Relaxed structures from a DFT study of one NH3 molecule in borophosphosilicate glass with three B and two P to 14 Si (modelled as Si28B6P4O75)

They can include metastable forms, forms that only their symmetry keeps from distorting, and reference structures, such as a clean host or a free molecule. Many lattices were held, and may come from another functional. Learned potentials proposed many of the starting structures, and made any amorphous part.

A cell of the film with one added NH3 (6 B, 3 H, 1 N, 75 O, 4 P and 28 Si atoms), relaxed in r2SCAN+rVV10:
117
Lattice="11.586 -0.1033 0.2494 -0.1051 11.793 0.2544 0.2481 0.2535 11.7058" pbc="T T T"
O 8.632 1.357 0.292
Si 7.479 2.498 0.343
P 1.534 9.819 0.258
O 2.241 8.476 0.682
Si 1.841 6.888 0.776
O 6.159 1.836 1
O 0.272 6.753 1.067
Si 5.726 10.43 1.058
O 7.913 3.783 1.191
B 6.067 7.736 1.228
O 9.771 8.278 1.202
O 7.308 10.812 1.164
O 5.459 8.912 1.535
O 0.958 10.345 1.621
O 9.487 5.708 1.884
O 2.713 6.175 1.936
Si 10.422 6.995 1.939
O 11.459 0.786 2.083
O 4.962 11.409 2.095
O 6.098 6.777 2.21
O 2.425 0.603 2.313
Si 5.502 1.122 2.275
O 10.134 3.075 2.319
Si 9 4.229 2.292
Si 0.899 11.654 2.588
O 4.243 1.997 2.761
O 8.989 0.668 2.93
Si 10.336 1.59 2.91
B 2.988 1.575 3.071
Si 2.696 6.167 3.549
O 10.673 7.464 3.499
O 6.494 1.106 3.555
O 8.27 4.283 3.731
Si 5.7 7.053 3.764
O 4.109 6.788 4.046
O 1.423 7.119 3.984
O 0.521 11.056 4.034
Si 7.859 0.421 4.062
O 2.346 2.142 4.13
O 2.471 4.746 4.23
O 5.972 8.564 4.21
O 11.226 5.17 4.431
O 10.791 1.696 4.467
P 11.497 6.601 4.522
O 7.499 10.644 4.617
O 6.589 6.104 4.707
Si 7.565 4.862 5.046
Si 2.773 3.4 5.059
B 1.19 10.631 5.141
Si 6.329 9.73 5.251
O 2.49 10.98 5.348
O 8.389 1.128 5.424
O 4.346 3.496 5.412
O 5.043 10.651 5.547
O 6.686 3.693 5.702
Si 9.892 1.602 5.797
H 4.202 7.205 5.919
O 11.182 7.278 5.872
O 0.497 9.847 6.011
B 5.501 3.137 6.056
O 8.691 5.32 6.137
O 1.889 3.271 6.408
Si 3.683 10.745 6.435
O 9.929 3.009 6.528
Si 0.46 8.358 6.618
O 6.793 8.979 6.617
O 10.54 0.481 6.792
O 1.911 7.724 6.761
N 4.25 7.162 6.943
O 3.864 0.244 7.127
O 5.515 2.248 7.072
Si 9.415 4.348 7.222
H 4.11 6.18 7.194
H 5.187 7.454 7.231
O 3.495 9.459 7.341
B 3.056 8.134 7.55
O 0.975 1.151 7.813
Si 1.758 2.596 7.873
O 10.736 5.006 7.932
Si 4.491 1.429 8.014
O 8.845 9.725 8.029
Si 7.278 9.338 8.115
O 11.148 8.344 8.201
P 11.072 0.579 8.267
O 8.318 3.966 8.32
O 3.221 2.328 8.496
O 6.368 10.552 8.652
O 0.846 3.573 8.783
Si 10.215 9.481 8.838
O 5.796 4.526 8.919
O 2.877 7.839 8.942
O 11.095 10.864 8.913
O 3.549 5.271 9.048
O 1 5.995 8.95
O 7.046 8.052 9.059
O 10.287 1.396 9.179
O 5.388 0.949 9.262
P 11.536 4.737 9.267
B 4.867 5.397 9.405
Si 7.334 4.359 9.499
Si 2.463 6.417 9.525
Si 6.229 11.513 9.948
O 7.749 5.789 10.156
O 5.239 6.484 10.166
Si 6.768 7.061 10.301
O 9.814 8.99 10.325
O 7.757 11.854 10.404
O 10.724 4.675 10.469
O 7.291 3.189 10.575
O 2.435 6.395 11.123
O 0.474 9.582 11.242
O 5.533 10.794 11.217
O 2.603 10.998 11.214
O 6.903 7.796 11.718
Si 10.438 9.531 11.71
Si 8.545 11.862 11.834
O 9.944 11.05 11.909

A cell of the film with one added NH3 (6 B, 3 H, 1 N, 75 O, 4 P and 28 Si atoms), relaxed in r2SCAN+rVV10:
117
Lattice="11.586 -0.1033 0.2494 -0.1051 11.793 0.2544 0.2481 0.2535 11.7058" pbc="T T T"
O 8.59 1.326 0.298
Si 7.445 2.478 0.337
P 1.506 9.747 0.303
Si 1.814 6.784 0.747
O 2.169 8.4 0.724
O 6.109 1.786 0.937
O 0.233 6.651 0.986
Si 5.692 10.399 1.094
O 7.863 3.731 1.243
B 6.051 7.703 1.23
O 9.759 8.226 1.21
O 7.281 10.763 1.184
O 5.404 8.874 1.513
O 0.978 10.355 1.629
O 9.445 5.675 1.922
O 2.653 6.104 1.942
Si 10.42 6.931 1.926
O 11.536 0.832 2.051
O 6.108 6.766 2.223
O 4.965 11.377 2.157
O 2.497 0.613 2.266
Si 5.532 1.1 2.27
O 10.123 3.062 2.312
Si 8.963 4.192 2.328
Si 0.959 11.693 2.569
O 4.304 1.988 2.81
O 9.089 0.597 2.91
Si 10.385 1.585 2.893
B 3.041 1.567 3.069
O 6.599 1.113 3.48
O 10.743 7.438 3.461
Si 2.714 6.131 3.562
O 8.274 4.231 3.784
Si 5.697 7.043 3.786
Si 7.929 0.392 4.022
O 4.122 6.741 4.024
O 1.461 7.097 4.041
O 0.59 11.12 4.019
O 2.368 2.099 4.124
O 2.456 4.699 4.213
O 5.984 8.571 4.172
O 10.844 1.702 4.449
O 11.234 5.172 4.483
P 11.531 6.598 4.533
O 7.556 10.623 4.583
O 6.626 6.11 4.701
Si 2.769 3.371 5.057
Si 7.562 4.861 5.081
Si 6.357 9.73 5.208
B 1.173 10.652 5.152
O 8.432 1.139 5.376
O 4.332 3.473 5.431
O 5.108 10.738 5.447
O 2.488 10.879 5.426
Si 9.92 1.638 5.763
O 6.673 3.705 5.751
O 11.182 7.318 5.856
O 0.343 9.959 5.988
B 5.494 3.112 6.053
O 8.695 5.333 6.161
O 1.85 3.205 6.381
Si 3.794 10.665 6.383
O 9.967 3.047 6.482
Si 0.317 8.473 6.621
O 6.778 9.018 6.596
O 10.54 0.535 6.801
O 5.512 2.135 6.995
O 1.787 8.022 6.991
Si 9.47 4.373 7.217
O 3.805 9.265 7.162
O 3.768 11.896 7.44
O 0.937 1.149 7.902
Si 1.757 2.592 7.87
O 10.81 5.039 7.893
B 2.71 8.694 7.888
Si 4.502 1.366 7.981
O 10.922 8.454 8.149
Si 7.149 9.344 8.12
O 8.677 9.897 8.089
H 1.663 10.741 8.117
P 10.994 0.661 8.291
O 3.226 2.268 8.442
O 8.43 3.957 8.354
N 1.982 9.941 8.669
O 6.199 10.504 8.708
O 0.9 3.613 8.782
O 5.885 4.518 8.837
O 1.109 6.05 8.856
Si 10.03 9.578 8.86
O 3.619 5.236 8.979
O 3.079 7.842 8.976
O 10.944 10.946 8.985
O 7.074 8.052 9.069
O 10.216 1.527 9.159
P 11.624 4.815 9.227
H 1.172 9.613 9.195
O 5.381 0.963 9.271
B 4.936 5.376 9.311
H 2.605 10.322 9.403
Si 7.394 4.365 9.482
Si 2.588 6.411 9.462
Si 6.18 11.502 9.981
O 5.281 6.426 10.141
O 7.797 5.792 10.153
Si 6.785 7.043 10.292
O 9.74 9.015 10.347
O 10.834 4.81 10.446
O 7.729 11.79 10.416
O 7.311 3.203 10.57
O 2.474 6.362 11.075
O 2.604 10.869 11.206
O 0.432 9.569 11.263
O 5.468 10.844 11.271
O 6.892 7.773 11.719
Si 10.383 9.509 11.739
Si 8.504 11.828 11.859
O 9.918 11.035 11.956

A cell of the film with one added NH3 (6 B, 3 H, 1 N, 75 O, 4 P and 28 Si atoms), relaxed in r2SCAN+rVV10:
117
Lattice="11.586 -0.1033 0.2494 -0.1051 11.793 0.2544 0.2481 0.2535 11.7058" pbc="T T T"
O 8.431 1.137 0.49
Si 7.349 2.351 0.501
O 0.017 9.7 0.542
O 1.92 11.173 0.731
Si 1.86 7.027 0.836
O 2.189 8.65 0.871
O 5.956 1.735 1.082
O 0.293 6.773 1.071
O 9.601 7.989 1.163
Si 5.422 10.285 1.25
O 7.008 10.636 1.326
O 7.849 3.569 1.415
B 5.929 7.625 1.473
O 0.122 0.913 1.743
O 5.189 8.756 1.706
Si 1.576 0.217 1.815
O 9.634 5.409 1.916
Si 10.398 6.806 1.933
O 2.666 1.382 2.027
O 2.717 6.301 2.012
O 4.737 11.317 2.299
Si 5.55 0.947 2.435
Si 8.988 4.033 2.46
O 6.092 6.754 2.508
O 10.06 2.825 2.561
O 9.372 0.216 2.977
Si 10.552 1.346 2.987
B 3.201 1.826 3.203
O 4.554 1.844 3.338
O 1.505 10.949 3.26
O 6.836 0.751 3.362
O 10.596 7.311 3.496
Si 2.678 6.231 3.641
O 8.263 4.316 3.871
Si 8.142 0.123 4.029
Si 5.648 7.037 4.057
O 1.356 7.121 4.063
O 2.434 2.239 4.245
O 4.043 6.855 4.222
O 2.466 4.787 4.291
O 5.99 8.534 4.51
B 1.73 10.567 4.535
O 11.016 1.435 4.559
P 11.435 6.607 4.618
O 11.198 5.176 4.742
O 7.782 10.398 4.772
O 6.513 6.034 4.962
O 0.744 9.84 5.114
Si 2.734 3.497 5.226
Si 7.521 4.798 5.207
O 2.891 10.893 5.161
O 8.528 1.039 5.309
Si 6.551 9.653 5.509
O 4.271 3.613 5.713
Si 9.992 1.493 5.822
O 6.654 3.577 5.794
O 5.404 10.755 5.813
O 11.111 7.47 5.878
B 5.448 3.11 6.21
O 8.645 5.239 6.315
Si 0.432 8.79 6.273
Si 3.903 10.733 6.411
O 9.912 2.949 6.471
O 1.737 3.323 6.496
O 1.736 8.088 6.89
O 7.013 8.954 6.897
O 10.466 0.429 6.957
O 5.466 2.126 7.147
O 3.762 0.159 7.166
O 3.724 9.342 7.208
Si 9.423 4.21 7.318
H 9.191 7.419 7.598
B 2.843 8.403 7.629
O 11.174 9.4 7.645
O 0.85 1.201 7.974
Si 1.664 2.613 7.955
O 10.777 4.878 7.988
Si 4.375 1.361 8.056
H 10.57 7.049 8.365
P 10.913 0.684 8.454
O 3.145 2.311 8.49
O 8.358 3.892 8.475
N 9.697 7.564 8.477
Si 7.174 9.345 8.46
O 8.641 9.965 8.687
O 3.113 7.692 8.75
O 1.029 6.055 8.941
Si 10.191 9.513 8.933
O 6.029 10.398 8.89
O 0.903 3.615 8.985
O 5.801 4.428 9.029
O 10.161 1.725 9.153
O 3.521 5.16 9.187
H 9.188 7.076 9.218
P 11.577 4.766 9.348
O 10.807 11.088 9.345
O 5.107 0.863 9.397
O 7.007 8.022 9.367
B 4.846 5.279 9.507
Si 2.523 6.413 9.525
Si 7.334 4.276 9.631
Si 5.88 11.41 10.146
O 7.714 5.723 10.302
O 5.188 6.336 10.329
O 1.984 10.022 10.325
O 10.535 8.858 10.402
O 10.758 4.855 10.544
Si 6.677 6.955 10.522
O 7.38 11.81 10.604
O 7.278 3.126 10.731
O 2.471 6.669 11.108
O 5.152 10.726 11.431
P 1.746 10.08 11.758
Si 10.399 9.426 11.894
O 9.525 10.759 11.902
O 6.758 7.645 11.966
Si 8.227 11.677 11.981

A cell of the film with one added NH3 (6 B, 3 H, 1 N, 75 O, 4 P and 28 Si atoms), relaxed in r2SCAN+rVV10:
117
Lattice="11.586 -0.1033 0.2494 -0.1051 11.793 0.2544 0.2481 0.2535 11.7058" pbc="T T T"
O 8.37 1.339 0.405
Si 7.288 2.546 0.411
O 0.09 9.844 0.416
Si 1.789 6.997 0.697
O 2.183 8.601 0.738
O 0.205 6.821 0.774
O 2.051 11.07 0.992
O 5.9 1.991 1.059
Si 5.532 10.411 1.098
O 7.124 10.742 1.145
O 7.887 3.79 1.237
B 5.921 7.695 1.246
O 9.581 8.399 1.297
O 5.291 8.877 1.53
O 0.162 0.924 1.647
Si 10.259 6.879 1.627
O 2.623 6.271 1.879
Si 1.498 0.086 2.002
O 9.568 5.522 2.247
O 4.855 11.435 2.158
O 10.067 2.852 2.333
O 6.102 6.808 2.263
O 2.627 1.144 2.385
Si 5.57 1.087 2.359
Si 8.982 4.055 2.423
O 9.399 0.253 2.843
Si 10.561 1.4 2.829
O 6.91 0.917 3.202
O 10.762 7.413 3.209
B 3.241 1.73 3.432
O 4.592 1.878 3.377
Si 2.682 6.251 3.498
O 1.047 10.855 3.457
O 8.21 3.994 3.838
Si 5.697 7.006 3.839
Si 8.151 0.183 3.871
O 4.094 6.837 4.009
O 1.421 7.177 3.989
O 2.511 4.773 4.094
O 11.008 1.55 4.404
P 11.455 6.661 4.357
O 6.066 8.464 4.385
O 2.563 2.208 4.506
O 11.259 5.22 4.486
O 7.692 10.465 4.54
O 6.568 5.943 4.665
B 1.463 10.552 4.719
Si 7.539 4.736 5.095
O 2.749 10.826 5.089
O 8.541 1.039 5.192
Si 2.814 3.652 5.199
Si 6.539 9.662 5.33
O 11.028 7.47 5.632
O 0.56 9.992 5.581
O 5.294 10.658 5.63
Si 9.992 1.543 5.667
O 4.338 3.873 5.697
O 6.685 3.61 5.859
B 5.437 3.16 6.106
O 8.673 5.239 6.164
Si 0.273 8.592 6.325
Si 3.82 10.617 6.295
O 9.933 2.952 6.409
O 1.807 3.652 6.467
O 1.668 7.911 6.738
O 7.12 9.083 6.725
O 10.489 0.436 6.766
O 5.338 1.983 6.776
O 3.649 9.194 7.037
Si 9.401 4.232 7.211
O 3.627 11.78 7.385
B 2.734 8.305 7.498
O 0.924 1.339 7.589
Si 4.369 1.282 7.849
Si 1.747 2.733 7.79
O 10.736 4.877 7.942
O 10.951 8.703 7.879
P 11.07 0.724 8.192
O 3.194 2.295 8.303
O 8.315 3.862 8.342
Si 7.322 9.418 8.283
O 8.794 10.039 8.547
O 2.906 7.741 8.716
O 5.717 4.411 8.801
O 6.176 10.444 8.769
O 0.938 3.588 8.894
Si 10.315 9.706 8.947
O 3.44 5.182 8.963
O 0.893 6.021 9.043
O 11.201 11.077 8.991
O 10.289 1.599 9.055
O 5.212 0.925 9.17
B 4.784 5.335 9.189
O 7.21 8.076 9.161
P 11.53 4.668 9.276
Si 7.235 4.275 9.44
Si 2.444 6.392 9.45
O 5.156 6.496 9.838
Si 5.993 11.505 9.98
O 7.599 5.722 10.1
O 7.586 0.164 10.182
Si 6.639 7.022 10.218
O 10.406 9.028 10.417
O 2.18 10.306 10.355
O 10.687 4.486 10.453
O 7.159 3.201 10.614
H 9.816 7.252 10.928
O 2.542 6.584 11.032
H 10.112 5.68 11.323
O 5.26 10.869 11.283
N 9.731 6.579 11.692
O 6.637 7.661 11.694
H 8.738 6.411 11.844
P 1.85 10.153 11.762
O 9.689 11.109 11.763
Si 8.293 11.883 11.839
Si 10.404 9.686 11.921

A cell of the film with one added NH3 (6 B, 3 H, 1 N, 75 O, 4 P and 28 Si atoms), relaxed in r2SCAN+rVV10:
117
Lattice="11.5217 0.0742 -0.0318 0.0749 11.6752 -0.374 -0.0308 -0.3733 11.58" pbc="T T T"
O 6.057 11.226 0.036
Si 8.542 8.056 0.227
O 3.52 10.613 0.244
Si 7.1 0.733 0.329
O 2.092 3.372 0.268
Si 0.135 0.838 0.41
Si 3.638 3.829 0.461
O 1.573 6.492 0.6
O 9.274 9.456 0.56
O 3.8 5.446 0.658
O 3.658 7.934 0.797
O 11.056 11.387 0.824
O 8.44 0.301 1.102
O 6.49 2.02 1.129
O 9.384 4.987 1.096
Si 4.838 10.973 1.073
P 3.012 6.688 1.18
Si 9.568 10.871 1.242
O 0.369 2.132 1.349
B 1.221 3.192 1.316
O 8.25 7.33 1.665
O 4.194 3.211 1.835
O 5.243 9.835 2.121
Si 5.295 2.112 2.221
O 4.551 0.674 2.297
O 1.27 4.087 2.344
Si 8.772 5.917 2.276
O 2.852 6.561 2.728
O 9.506 10.774 2.85
O 7.463 5.227 2.953
O 9.992 6.158 3.306
O 5.185 5.571 3.45
B 5.467 9.872 3.462
B 6.499 5.915 3.641
O 5.835 2.556 3.684
Si 1.496 3.924 3.938
O 6.702 9.504 3.893
Si 3.713 5.907 3.973
O 11.388 0.498 4.239
O 1.644 2.353 4.233
Si 10.337 11.067 4.197
O 4.463 10.248 4.316
O 2.898 4.592 4.396
O 6.812 6.964 4.438
O 0.289 4.656 4.71
O 11.083 9.723 4.73
Si 10.546 5.744 4.76
Si 7.269 8.415 4.931
O 8.863 8.485 5.009
O 6.973 0.915 5.089
Si 1.074 1.111 5.078
P 5.813 1.98 5.135
O 4.492 1.157 5.183
O 3.675 6.968 5.238
Si 3.86 11.424 5.222
O 2.216 0 5.329
O 9.342 4.991 5.511
O 11.032 7.113 5.504
Si 10.348 8.577 5.614
O 9.282 -0.076 5.754
Si 8.172 1.002 6.236
O 8.766 2.494 6.166
O 5.941 2.948 6.207
O 6.689 8.757 6.383
O 0.491 1.71 6.457
O 5.377 5.584 6.505
P 4.3 6.551 6.64
Si 9.146 3.957 6.744
O 4.091 11.085 6.77
O 10.375 9.063 7.154
O 10.623 3.867 7.435
O 4.731 7.87 7.358
O 1.68 3.801 7.548
O 3.045 6.086 7.481
B 6.155 8.134 7.46
O 7.438 0.491 7.574
Si 0.386 2.855 7.575
O 8.091 4.645 7.725
Si 2.749 4.707 8.325
Si 4.572 11.419 8.267
O 11.064 11.411 8.272
Si 10.212 9.99 8.447
O 4.1 3.897 8.482
O 6.876 7.83 8.524
O 5.983 10.671 8.587
Si 7.452 11.412 8.622
O 9.389 1.687 8.696
O 4.685 1.335 8.797
O 8.679 10.355 8.767
O 0.356 1.981 8.987
P 10.63 1.15 9.238
Si 7.478 4.528 9.214
Si 4.988 2.834 9.296
O 6.532 3.215 9.262
O 3.445 10.853 9.272
H 4.328 7.278 9.446
O 10.931 9.26 9.685
O 2.175 5.137 9.778
O 6.652 5.794 9.755
B 6.538 7.23 9.805
O 0.514 7.132 9.953
B 0.557 8.489 9.973
H 4.986 8.676 9.977
N 5.012 7.659 10.099
O 8.768 4.253 10.172
O 1.745 9.105 10.234
O 7.35 0.644 10.349
Si 2.547 10.47 10.547
Si 0.984 5.777 10.662
O 10.582 0.988 10.779
O 4.474 2.919 10.834
O 11.292 4.803 10.81
O 7.232 7.888 10.892
O 9.545 6.677 11.049
H 4.67 7.487 11.065
Si 9.717 5.068 11.159
O 1.461 0.001 11.273

A cell of the film with one added NH3 (6 B, 3 H, 1 N, 75 O, 4 P and 28 Si atoms), relaxed in r2SCAN+rVV10:
117
Lattice="11.5217 0.0742 -0.0318 0.0749 11.6752 -0.374 -0.0308 -0.3733 11.58" pbc="T T T"
O 1.99 3.368 0.18
O 4.228 7.669 0.223
Si 8.53 8.101 0.245
O 3.633 10.296 0.266
O 6.211 10.945 0.299
Si 7.053 0.587 0.386
Si 3.568 3.681 0.387
O 1.859 6.687 0.376
Si 0.264 0.778 0.498
O 9.214 9.524 0.55
O 3.857 5.247 0.657
P 3.356 6.708 0.871
O 11.102 11.343 0.863
O 8.52 0.387 1.018
O 9.524 5.108 1.101
O 6.351 1.834 1.164
Si 4.883 10.657 1.199
Si 9.576 10.927 1.23
B 1.15 3.223 1.264
O 0.407 2.094 1.426
O 4.006 2.933 1.743
O 8.253 7.375 1.658
Si 5.105 1.866 2.194
O 1.123 4.195 2.219
O 4.439 0.405 2.292
Si 8.792 5.965 2.275
O 3.177 6.855 2.429
O 5.181 9.602 2.381
O 9.448 10.881 2.84
O 7.568 5.14 2.866
O 9.991 6.273 3.323
O 5.351 5.784 3.445
O 5.557 2.323 3.692
Si 3.831 6.055 3.713
B 5.089 9.552 3.745
Si 1.511 4.106 3.789
B 6.709 5.642 3.917
O 2.987 4.712 3.993
O 11.392 0.596 4.144
O 1.589 2.552 4.207
Si 10.336 11.18 4.154
O 3.884 9.84 4.377
O 7.233 6.853 4.501
O 6.183 9.263 4.497
O 0.448 4.949 4.657
Si 10.61 5.896 4.746
O 11.033 9.819 4.697
H 7.47 3.823 4.752
O 4.844 0.388 5.048
Si 1.03 1.275 5.001
N 6.809 4.538 5.049
O 3.539 7.002 5.05
O 7.128 1.185 5.132
P 5.656 1.687 5.112
Si 7.201 8.246 5.235
O 8.709 8.833 5.216
Si 3.667 11.179 5.245
O 2.21 0.224 5.273
H 5.928 4.101 5.34
O 10.925 7.282 5.514
O 9.545 5.013 5.577
Si 10.26 8.745 5.641
O 9.359 0.073 5.75
H 7.137 4.973 5.91
O 5.266 2.605 6.179
Si 8.286 1.131 6.3
O 8.898 2.613 6.298
O 0.383 1.794 6.388
O 5.245 5.795 6.523
P 4.086 6.685 6.481
O 6.831 8.199 6.832
O 3.807 11.057 6.838
Si 9.375 4.047 6.858
O 4.432 8.072 7.105
O 10.437 9.166 7.187
O 2.88 6.089 7.289
O 1.891 3.651 7.461
O 7.579 0.619 7.641
Si 0.514 2.853 7.584
O 10.819 3.978 7.583
B 5.763 8.055 7.649
O 8.214 4.701 7.762
Si 2.815 4.731 8.218
O 5.971 10.693 8.315
O 4.224 4.046 8.489
Si 10.211 10.07 8.474
Si 4.46 -0.214 8.598
O 10.927 -0.174 8.603
Si 7.414 11.404 8.595
O 4.735 1.38 8.651
O 8.649 10.355 8.775
O 9.477 1.872 8.899
O 0.488 1.953 8.969
O 5.854 7.885 8.978
Si 5.01 2.856 9.244
P 10.715 1.216 9.298
O 6.568 3.272 9.28
Si 7.589 4.524 9.253
O 3.584 10.997 9.429
O 2.151 5.146 9.621
O 6.827 5.87 9.701
O 10.96 9.378 9.717
O 0.518 7.217 9.835
B 6.633 7.214 9.874
B 0.592 8.572 9.904
O 1.797 9.162 10.113
O 8.859 4.291 10.221
O 7.154 0.512 10.382
Si 1.083 5.898 10.555
Si 2.688 10.403 10.621
O 10.791 0.945 10.811
O 4.414 2.787 10.751
O 11.379 4.963 10.826
O 7.186 7.918 10.904
O 9.517 6.768 10.992
Si 9.807 5.176 11.167
O 1.649 -0.078 11.519

A cell of the film with one added NH3 (6 B, 3 H, 1 N, 75 O, 4 P and 28 Si atoms), relaxed in r2SCAN+rVV10:
117
Lattice="11.5217 0.0742 -0.0318 0.0749 11.6752 -0.374 -0.0308 -0.3733 11.58" pbc="T T T"
O 6.17 11.091 0.149
O 1.997 3.391 0.212
Si 7.074 0.702 0.343
Si 3.59 3.66 0.331
Si 8.499 8.101 0.27
O 3.609 10.463 0.258
O 1.79 6.374 0.408
O 3.923 7.76 0.351
N 0.73 8.94 0.378
Si 0.197 0.849 0.48
O 3.979 5.245 0.471
O 9.175 9.532 0.568
H 1.688 8.743 0.684
H 0.443 9.855 0.747
H 0.11 8.239 0.785
P 3.273 6.572 0.878
O 11.022 11.431 0.892
O 8.456 0.42 1.125
O 6.389 1.971 1.094
O 9.501 5.083 1.098
Si 4.913 10.794 1.135
B 1.167 3.239 1.3
Si 9.507 10.941 1.268
O 0.362 2.149 1.421
O 4.056 3.006 1.727
O 8.247 7.354 1.692
Si 5.205 1.987 2.197
O 4.574 0.508 2.341
O 1.197 4.164 2.297
Si 8.838 5.954 2.292
O 5.338 9.7 2.257
O 3.133 6.562 2.447
O 9.442 10.751 2.863
O 7.579 5.181 2.955
O 10.036 6.266 3.329
O 5.319 5.527 3.459
O 5.737 2.501 3.64
B 5.327 9.769 3.629
B 6.628 5.831 3.706
Si 3.799 5.881 3.781
Si 1.489 3.984 3.879
O 11.386 0.433 4.167
O 1.541 2.414 4.22
O 2.961 4.576 4.189
Si 10.306 11.049 4.196
O 4.247 10.323 4.259
O 6.377 9.296 4.351
O 7.003 6.794 4.579
O 0.381 4.806 4.705
Si 10.578 5.807 4.78
O 10.994 9.695 4.765
Si 0.981 1.152 5.046
O 3.617 6.958 5.016
O 6.96 0.97 5.124
P 5.789 2.026 5.128
O 4.49 1.187 5.302
Si 7.175 8.233 5.261
O 8.736 8.599 5.295
Si 3.783 11.473 5.276
O 2.155 0.12 5.41
O 9.405 4.957 5.477
O 10.95 7.153 5.597
O 9.28 -0.038 5.73
Si 10.281 8.617 5.755
O 5.958 3.094 6.097
Si 8.19 1.032 6.239
O 8.808 2.51 6.191
O 0.267 1.707 6.379
O 5.299 5.769 6.522
P 4.111 6.612 6.483
Si 9.217 3.966 6.741
O 6.716 8.287 6.816
O 4.029 11.043 6.803
O 4.353 8.004 7.149
O 2.86 5.99 7.196
O 10.453 9.073 7.286
O 1.781 3.602 7.369
Si 0.392 2.818 7.529
O 10.684 3.918 7.464
O 7.546 0.517 7.609
O 8.144 4.639 7.716
B 5.683 8.074 7.665
Si 2.743 4.645 8.132
O 11.073 11.423 8.315
O 4.157 3.969 8.392
O 4.862 1.405 8.505
O 6.025 10.694 8.494
Si 4.561 -0.18 8.605
Si 10.287 9.978 8.598
Si 7.497 11.395 8.629
O 9.442 1.752 8.799
O 8.711 10.33 8.829
O 0.424 1.961 8.946
O 5.834 7.946 8.995
Si 4.993 2.851 9.188
Si 7.551 4.546 9.205
P 10.689 1.165 9.271
O 6.51 3.332 9.349
O 3.599 11.206 9.421
O 2.103 5.025 9.554
O 6.842 5.927 9.634
O 0.683 7.213 9.874
B 6.622 7.25 9.859
O 1.858 9.296 9.923
O 10.955 9.328 9.888
O 8.798 4.307 10.208
B 0.664 8.583 10.295
O 7.314 0.613 10.364
Si 1.06 5.806 10.491
Si 2.683 10.509 10.543
O 4.329 2.679 10.666
O 11.311 4.915 10.742
O 10.709 1.008 10.811
O 7.144 7.901 10.949
O 9.517 6.772 11.047
Si 9.767 5.158 11.147
O 1.568 -0.05 11.513

A cell of the film with one added NH3 (6 B, 3 H, 1 N, 75 O, 4 P and 28 Si atoms), relaxed in r2SCAN+rVV10:
117
Lattice="11.5217 0.0742 -0.0318 0.0749 11.6752 -0.374 -0.0308 -0.3733 11.58" pbc="T T T"
Si 8.633 8.143 0.138
O 6.305 11.189 0.237
O 2.019 3.389 0.27
O 9.224 9.626 0.29
O 3.769 10.52 0.305
Si 0.272 0.77 0.446
Si 7.207 0.799 0.407
Si 3.59 3.754 0.403
O 3.833 5.37 0.514
O 1.618 6.475 0.486
O 3.753 7.858 0.675
O 11.17 11.318 0.845
O 9.499 5.136 1.01
P 3.067 6.63 1.048
O 8.624 0.489 1.116
O 6.524 2.061 1.187
H 6.037 6.754 1.228
Si 5.026 10.939 1.196
Si 9.631 10.917 1.166
B 1.151 3.196 1.318
O 0.347 2.101 1.358
O 8.602 7.521 1.637
O 4.157 3.153 1.781
N 6.016 7.227 2.134
H 5.105 7.694 2.146
H 6.702 7.978 2.081
Si 5.296 2.123 2.25
Si 8.898 6.015 2.236
O 4.621 0.657 2.343
O 1.146 4.095 2.341
O 5.476 9.887 2.346
O 2.926 6.448 2.597
O 9.492 10.626 2.747
O 7.526 5.421 2.8
B 6.402 6.171 3.323
O 10.093 6.158 3.304
O 5.219 5.36 3.469
O 5.765 2.573 3.733
B 5.365 9.939 3.719
Si 1.426 3.881 3.921
Si 3.739 5.739 3.863
Si 10.258 10.951 4.135
O 11.342 0.358 4.209
O 1.499 2.298 4.187
O 4.205 10.426 4.242
O 2.881 4.46 4.307
O 6.712 6.914 4.503
O 6.38 9.495 4.496
O 10.947 9.61 4.734
O 0.306 4.661 4.771
Si 10.53 5.707 4.782
Si 0.92 1.098 5.083
O 3.64 6.842 5.091
O 6.829 0.916 5.179
P 5.725 2.046 5.2
Si 7.107 8.249 5.246
O 8.698 8.476 5.197
O 9.235 11.543 5.241
O 4.369 1.276 5.308
O 9.306 4.891 5.43
O 2.087 0.093 5.548
O 10.902 7.056 5.609
Si 3.666 -0.149 5.689
Si 10.222 8.521 5.695
Si 8.126 0.954 6.21
O 8.761 2.427 6.182
O 5.923 3.04 6.238
O 0.217 1.761 6.371
P 4.144 6.58 6.561
Si 9.113 3.915 6.702
O 5.325 5.741 6.713
O 6.761 8.29 6.839
O 4.112 11.047 6.798
O 4.393 8.011 7.155
O 10.343 9.035 7.222
O 2.868 6.025 7.296
O 1.661 3.713 7.447
Si 0.31 2.865 7.529
O 10.565 3.91 7.46
O 7.57 0.458 7.627
O 8.043 4.607 7.667
B 5.725 8.06 7.674
O 10.981 11.467 8.12
Si 2.702 4.675 8.206
Si 4.626 11.422 8.28
O 4.064 3.892 8.418
Si 10.245 10.023 8.468
O 6.042 10.698 8.589
O 4.757 1.345 8.674
Si 7.505 11.417 8.687
O 9.383 1.773 8.893
O 0.37 1.975 8.928
O 8.713 10.333 8.888
O 5.878 7.94 9.012
P 10.654 1.157 9.242
Si 4.942 2.832 9.241
Si 7.499 4.506 9.17
O 6.469 3.288 9.325
O 3.534 10.93 9.351
O 2.147 5.124 9.653
O 6.793 5.875 9.662
O 11.112 9.42 9.681
O 0.573 7.221 9.883
B 6.627 7.207 9.874
B 0.692 8.575 9.973
O 8.771 4.27 10.142
O 1.884 9.118 10.327
O 7.353 0.665 10.403
Si 1.016 5.83 10.542
O 10.778 0.831 10.745
O 11.293 4.893 10.656
Si 2.744 10.441 10.661
O 4.363 2.786 10.757
O 9.507 6.758 10.833
Si 9.743 5.15 11.046
O 7.143 7.821 11.003
O 1.684 -0.028 11.488
